Relaxed point defects in CdAlSbS (R3m)

Each is one defect in a periodic cell, named by the atoms that it adds and removes. Nearby atoms may have rearranged, and its site needn't be the most stable one. Unless it was free, the lattice is the bulk crystal's, which may come from another functional.

Br in place of one S atom (Al12BrCd12S11Sb12, charge -1), loosely relaxed in r2SCAN+rVV10:
48
Lattice="-8.5332 2.4633 -6.8494 -2.1333 -8.6216 -6.8494 -10.6665 1.2317 6.8494" pbc="T T T"
Al -10.539 -3.679 -10.453
Sb -12.76 -4.847 -9.694
Sb -8.53 -4.928 -9.303
Cd -13.346 -4.63 -7.046
Cd -17.21 -4.86 -6.878
Cd -10.611 -1.199 -6.853
Br -11.747 -6.778 -6.411
Cd -8.859 -5.118 -6.311
S -6.314 -6.137 -6.033
S -8.474 -2.407 -6.033
S -10.607 1.263 -5.956
S -15.144 -6.097 -5.922
S -12.789 -2.385 -5.927
S -17.063 -2.464 -5.85
Al -10.319 -5.958 -4.154
Al -6.36 -6.163 -3.777
Al -8.515 -2.434 -3.775
Al -14.845 -6.145 -3.654
Al -4.248 -2.455 -3.686
Al -10.595 1.267 -3.664
Al -12.755 -2.449 -3.632
Al -14.896 1.261 -3.628
Al -6.322 1.33 -3.608
Al -17.106 -2.489 -3.539
Sb -8.503 -7.326 -2.785
Sb -10.595 -3.701 -2.784
Sb -6.402 -3.699 -2.799
Sb -2.092 -3.634 -2.754
Sb -12.732 0.037 -2.751
Sb -8.439 -0.012 -2.845
Sb -4.192 0.001 -2.754
Sb -14.892 -3.671 -2.728
Sb -17.023 0.019 -2.728
Cd -8.537 -0.59 -0.19
Cd -10.677 -3.85 -0.027
Cd -14.846 -3.682 0.039
Cd -6.421 -3.7 -0.017
Cd -4.206 0.03 -0.003
Cd -17.012 0.057 0.036
Cd -12.671 0.069 0.017
S -10.71 -1.444 0.925
S -6.323 -1.256 0.925
S -14.861 -1.194 0.887
S -12.754 -4.991 0.957
S -17.097 2.526 0.954
Al -10.608 -1.167 3.193
Sb -10.408 1.378 3.906
Cd -10.637 1.245 6.668

Br in place of one S atom (Al25BrCd25S24Sb25, charge +1), relaxed in r2SCAN+rVV10:
100
Lattice="-10.6665 -6.1583 6.8494 0 12.3166 6.8494 -10.6665 6.1583 -6.8494" pbc="T T T"
Al -12.822 4.915 -3.685
Al -8.51 4.916 -3.684
Al -10.666 8.651 -3.685
Sb -14.941 3.692 -2.772
Sb -10.667 3.695 -2.817
Sb -6.392 3.693 -2.77
Sb -12.801 7.393 -2.818
Sb -8.531 7.394 -2.818
Sb -10.666 11.098 -2.771
Cd -10.666 3.327 -0.118
Cd -13.113 7.571 -0.118
Cd -8.208 7.576 -0.119
Cd -14.944 3.686 -0.03
Cd -6.384 3.685 -0.026
Cd -10.665 11.1 -0.028
S -12.835 2.424 0.909
S -8.497 2.422 0.909
S -17.064 2.463 0.875
S -4.266 2.462 0.878
S -14.98 6.145 0.909
S -6.345 6.145 0.91
Br -10.665 6.157 0.862
S -12.815 9.903 0.909
S -8.516 9.905 0.91
S -10.668 13.545 0.878
Al -14.926 -1.23 3.178
Al -10.667 -1.238 3.178
Al -6.406 -1.23 3.178
Al -12.794 2.443 3.194
Al -8.538 2.442 3.195
Al -17.051 2.474 3.15
Al -4.281 2.474 3.154
Al -19.195 6.166 3.178
Al -14.947 6.176 3.194
Al -6.383 6.177 3.196
Al -2.136 6.167 3.178
Al -17.073 9.859 3.178
Al -12.821 9.863 3.194
Al -8.511 9.862 3.195
Al -4.257 9.86 3.177
Al -14.937 13.544 3.178
Al -10.667 13.533 3.153
Al -6.396 13.545 3.179
Al -10.664 6.162 3.374
Sb -12.799 -2.464 4.08
Sb -8.535 -2.465 4.078
Sb -14.939 1.232 4.09
Sb -10.667 1.221 4.1
Sb -6.394 1.231 4.09
Sb -17.071 4.925 4.089
Sb -12.83 4.91 4.099
Sb -8.5 4.91 4.101
Sb -4.261 4.926 4.089
Sb -19.202 8.626 4.08
Sb -14.943 8.63 4.1
Sb -6.387 8.632 4.098
Sb -2.13 8.627 4.08
Sb -10.666 8.663 4.101
Sb -17.07 12.319 4.08
Sb -12.8 12.326 4.09
Sb -8.535 12.325 4.09
Sb -4.264 12.32 4.08
Cd -12.795 -2.466 6.833
Cd -8.536 -2.467 6.832
Cd -14.878 1.236 6.846
Cd -6.447 1.233 6.846
Cd -17.033 4.969 6.845
Cd -4.292 4.967 6.844
Cd -19.2 8.623 6.833
Cd -2.133 8.625 6.833
Cd -17.072 12.312 6.833
Cd -12.822 12.27 6.844
Cd -8.509 12.27 6.845
Cd -4.261 12.312 6.833
Cd -10.663 1.234 6.857
Cd -12.798 4.926 6.867
Cd -8.525 4.924 6.868
Cd -14.929 8.62 6.857
Cd -10.662 8.627 6.868
Cd -6.4 8.619 6.854
S -10.667 -3.699 7.739
S -12.782 -0.012 7.749
S -8.546 -0.014 7.749
S -14.932 3.694 7.745
S -10.663 3.696 7.742
S -6.394 3.69 7.747
S -17.068 7.409 7.75
S -12.796 7.39 7.741
S -8.533 7.388 7.741
S -4.264 7.408 7.749
S -19.203 11.083 7.74
S -14.95 11.078 7.749
S -10.667 11.089 7.746
S -6.381 11.075 7.749
S -2.131 11.084 7.74
Al -10.665 3.7 10.023
Al -12.797 7.391 10.023
Al -8.535 7.39 10.023
Sb -10.667 6.16 10.93
Cd -10.667 6.157 13.682

Br in place of one S atom (Al12BrCd12S11Sb12, charge -1), loosely relaxed in HSE06:
48
Lattice="-8.5332 2.4633 -6.8494 -2.1333 -8.6216 -6.8494 -10.6665 1.2317 6.8494" pbc="T T T"
Al -10.538 -3.691 -10.458
Sb -12.767 -4.848 -9.7
Sb -8.517 -4.922 -9.308
Cd -13.332 -4.645 -7.045
Cd -17.205 -4.865 -6.879
Cd -10.611 -1.197 -6.856
Br -11.736 -6.773 -6.376
Cd -8.84 -5.107 -6.314
S -6.305 -6.145 -6.023
S -8.476 -2.392 -6.021
S -15.137 -6.107 -5.921
S -17.063 -2.462 -5.859
S -12.794 -2.396 -5.932
S -10.613 1.261 -5.948
Al -10.307 -5.952 -4.139
Al -6.368 -6.157 -3.768
Al -8.513 -2.442 -3.766
Al -4.234 -2.448 -3.666
Al -10.602 1.266 -3.656
Al -14.843 -6.151 -3.649
Al -12.761 -2.449 -3.636
Al -14.897 1.257 -3.633
Al -6.33 1.335 -3.61
Al -17.097 -2.484 -3.544
Sb -8.447 -0.014 -2.851
Sb -8.506 -7.34 -2.784
Sb -10.609 -3.696 -2.786
Sb -6.387 -3.692 -2.802
Sb -2.082 -3.653 -2.761
Sb -12.736 0.034 -2.758
Sb -4.202 0.018 -2.76
Sb -14.89 -3.679 -2.736
Sb -17.027 0.024 -2.739
Cd -8.548 -0.583 -0.192
Cd -10.68 -3.843 -0.03
Cd -14.846 -3.678 0.027
Cd -6.415 -3.699 -0.023
Cd -4.206 0.03 -0.006
Cd -17.007 0.057 0.025
Cd -12.681 0.064 0.008
S -12.761 -4.987 0.95
S -10.719 -1.433 0.929
S -6.338 -1.256 0.919
S -14.868 -1.197 0.905
S -17.099 2.518 0.948
Al -10.612 -1.161 3.201
Sb -10.4 1.383 3.906
Cd -10.642 1.242 6.675
